Relaxed crystal structures

NbI4Br (Pmmn), relaxed in r2SCAN+rVV10:
{"group": "Pmmn", "origin": 2, "cell": {"a": 8.278, "b": 9.188, "c": 6.947}, "sites": [["Nb", "2a", 0.25, 0.25, 0.1613], ["I", "4e", 0.25, 0.5455, 0.1534], ["I", "4f", 0.5215, 0.25, 0.3617], ["Br", "2a", 0.25, 0.25, 0.8108]]}

NbOBr2 (C2), relaxed in rev-vdW-DF2:
{"group": "C2", "cell": {"a": 13.987, "b": 3.88, "c": 7.031, "beta": 105.42}, "sites": [["Nb", "4c", -0.0004, 0.031, 0.2147], ["O", "4c", -0.0011, 0.5052, 0.2215], ["Br", "4c", 0.1558, -0.0006, 0.0842], ["Br", "4c", 0.1325, -0.0057, 0.5689]]}

NbO2Br (Ama2), relaxed in r2SCAN+rVV10:
{"group": "Ama2", "cell": {"a": 3.685, "b": 19.356, "c": 3.885}, "sites": [["Nb", "4b", 0.25, 0.0735, 0.039], ["O", "4b", 0.25, 0.0812, 0.4994], ["O", "4b", 0.25, -0.0335, -0.0028], ["Br", "4b", 0.25, -0.1795, -0.0082]]}

NbNBr2 (Imm2), relaxed in r2SCAN+rVV10:
{"group": "Imm2", "cell": {"a": 3.748, "b": 12.564, "c": 4.087}, "sites": [["Nb", "2a", 0, 0, 0.048], ["N", "2a", 0, 0, 0.4664], ["Br", "4d", 0.5, 0.147, -0.0391]]}

NbNBr2 (P21/m), relaxed in r2SCAN+rVV10:
{"group": "P2_1/m", "cell": {"a": 8.338, "b": 3.717, "c": 6.079, "beta": 101.28}, "sites": [["Nb", "2e", 0.0712, 0.25, 0.1985], ["N", "2e", 1.017, 0.25, 0.8722], ["Br", "2e", 0.3662, 0.25, 0.1957], ["Br", "2e", 0.8118, 0.25, 0.4163]]}

NbO2Br (Ama2), relaxed in r2SCAN+rVV10:
{"group": "Ama2", "cell": {"a": 3.832, "b": 20.567, "c": 3.924}, "sites": [["Nb", "4b", 0.25, 0.0653, 0.04], ["O", "4b", 0.25, 0.0632, 0.4951], ["O", "4b", 0.25, -0.0409, -0.0075], ["Br", "4b", 0.25, 0.1836, -0.0195]]}

Nb3O4N2Br (Pmm2), relaxed in r2SCAN+rVV10:
{"group": "Pmm2", "cell": {"a": 3.875, "b": 9.951, "c": 4.041}, "sites": [["Nb", "1a", 0, 0, 0], ["Nb", "2h", 0.5, 0.2412, 0.1946], ["O", "1a", 0, 0, 0.5656], ["O", "1c", 0.5, 0, 0.1084], ["O", "2h", 0.5, 0.2568, 0.6292], ["N", "2g", 0, 0.2007, 0.111], ["Br", "1d", 0.5, 0.5, 0.0628]]}

NbOBrF (Imm2), relaxed in r2SCAN+rVV10:
{"group": "Imm2", "cell": {"a": 6.308, "b": 12.002, "c": 3.867}, "sites": [["Nb", "4c", 0.2353, 0, 0], ["O", "4c", 0.2493, 0, 0.4701], ["Br", "4d", 0, 0.175, 0.9687], ["F", "4d", 0, 0.3942, 0.4607]]}

Nb2O4IBr (Pm), relaxed in rev-vdW-DF2:
{"group": "Pm", "cell": {"a": 3.904, "b": 3.745, "c": 10.269, "beta": 100.89}, "sites": [["Nb", "1a", 0.109, 0, 0.1413], ["O", "1a", 0.5787, 0, 0.1547], ["O", "1a", 0.9629, 0, 0.9356], ["Br", "1a", 0.8178, 0, 0.656], ["Nb", "1b", 0.9649, 0.5, 0.8614], ["O", "1b", 0.4184, 0.5, 0.8441], ["O", "1b", 0.0282, 0.5, 0.0669], ["I", "1b", 0.1739, 0.5, 0.3667]]}

AgNb2O4Br3 (Cmm2), relaxed in r2SCAN+rVV10:
{"group": "Cmm2", "cell": {"a": 3.737, "b": 26.026, "c": 3.862}, "sites": [["Nb", "4e", 0, 0.3039, 0.044], ["O", "4e", 0, 0.3111, 0.5124], ["O", "4e", 0, 0.2251, 0.0117], ["Br", "4e", 0, 0.1168, 0.0054], ["Ag", "2a", 0, 0, 0.0291], ["Br", "2b", 0, 0.5, 0.5282]]}

NaNb2O4Br3 (Cmm2), relaxed in r2SCAN+rVV10:
{"group": "Cmm2", "cell": {"a": 3.731, "b": 26.345, "c": 3.921}, "sites": [["Nb", "4e", 0, 0.3034, 0.046], ["O", "4e", 0, 0.3086, 0.5002], ["O", "4e", 0, 0.2255, 0.0009], ["Br", "4e", 0, 0.1193, -0.0104], ["Na", "2a", 0, 0, 0.0825], ["Br", "2b", 0, 0.5, 0.5808]]}

LiNb2O4Br3 (Cmm2), relaxed in r2SCAN+rVV10:
{"group": "Cmm2", "cell": {"a": 3.692, "b": 25.783, "c": 3.86}, "sites": [["Nb", "4e", 0, 0.3051, 0.04], ["O", "4e", 0, 0.3114, 0.5045], ["O", "4e", 0, 0.2248, 0.0017], ["Br", "4e", 0, 0.1155, -0.0058], ["Li", "2a", 0, 0, 0.0268], ["Br", "2b", 0, 0.5, 0.5225]]}

NaNb2O4Br3 (Cmm2), relaxed in r2SCAN:
{"group": "Cmm2", "cell": {"a": 3.873, "b": 28.78, "c": 3.97}, "sites": [["Nb", "4e", 0, 0.2039, 0.05], ["O", "4e", 0, 0.205, 0.6032], ["O", "4e", 0, 0.2792, 0.1011], ["Br", "4e", 0, 0.1194, 0.1207], ["Na", "2a", 0, 0, -0.1467], ["Br", "2b", 0, 0.5, 0.3548]]}

NaNb2O4Br3 (Cmm2), relaxed in rev-vdW-DF2:
{"group": "Cmm2", "cell": {"a": 3.885, "b": 28.168, "c": 3.961}, "sites": [["Na", "2a", 0, 0, 0], ["Nb", "4e", 0, 0.2028, 0.2011], ["O", "4e", 0, 0.2037, 0.7479], ["O", "4e", 0, 0.28, 0.2491], ["Br", "2b", 0, 0.5, 0.5027], ["Br", "4e", 0, 0.1162, 0.2689]]}

NaNb2O4Br3 (Cmm2), relaxed in r2SCAN+rVV10:
{"group": "Cmm2", "cell": {"a": 3.861, "b": 27.825, "c": 3.948}, "sites": [["Na", "2a", 0, 0, 0], ["Nb", "4e", 0, 0.2023, 0.1263], ["O", "4e", 0, 0.2037, 0.6757], ["O", "4e", 0, 0.2802, 0.1761], ["Br", "2b", 0, 0.5, 0.5031], ["Br", "4e", 0, 0.115, 0.1962]]}
